TaNb2Sn3Se6 (P-62m)

TaNb2Sn3Se6 was built from TaSnSe2 (P-6m2; itself a constructed crystal) by replacing 66.7% of the Ta by Nb in an ordered pattern.

How was it computed?
The geometry is from r2SCAN (500 eV cutoff) under symmetry constraints. Values from PBEsol and the machine-learned potential MACE-MPA-0 follow a separate relaxation.

Computing times, on virtual CPUs of a shared AMD EPYC server
Method | k-points | One run
r2SCAN | 6×6×4 | 95 s on 1 CPU
PBEsol | 6×6×4 | 43 s on 1 CPU
MACE-MPA-0 | n/a | under 1 s on 1 CPU
One run is the wall time to compute the 12-atom cell from scratch, at fixed geometry with those k-points, plus any analysis of its bands, orbitals and charges, which differs between methods.

The density of states is a broadened average over interpolated bands, and can be 20% or more from the value at the Fermi level itself. A review of the runs doubts the density of states from r2SCAN, as the k-mesh, or the interpolation on it, may be too coarse.

Where are the atoms?
The crystal is hexagonal (P-62m). Its primitive cell in POSCAR format:
TaNb2Sn3Se6
1.0
5.1733 2.9868 0
0 -5.9736 0
0 0 -9.2131
Se Sn Nb Ta
6 3 2 1
Direct
0.9984 0 0.6802
0.335 0.6683 0.6802
0.6667 0.3317 0.6802
0.9984 0 0.3198
0.335 0.6683 0.3198
0.6667 0.3317 0.3198
0.9907 0 0
0.3426 0.6759 0
0.6667 0.3241 0
0 0.6667 0.5
0.3333 0.3333 0.5
0.6667 0 0.5

What does the calculation predict?
Method | Formation energy (eV/atom) | Volume per atom (Å³) | Bulk modulus (GPa) | Density of states within 0.4 eV of E_F (states/eV per atom)
r2SCAN | −0.721 | 23.73 | n/a | 0.41
PBEsol | −0.703 | 22.88 | 70 | 0.42
MACE-MPA-0 | −0.659 | 24.23 | 62 | n/a

It has no band gap in r2SCAN.

What is known of its stability?
At 0 K, MACE-MPA-0 finds no imaginary vibration in a supercell of 48 atoms.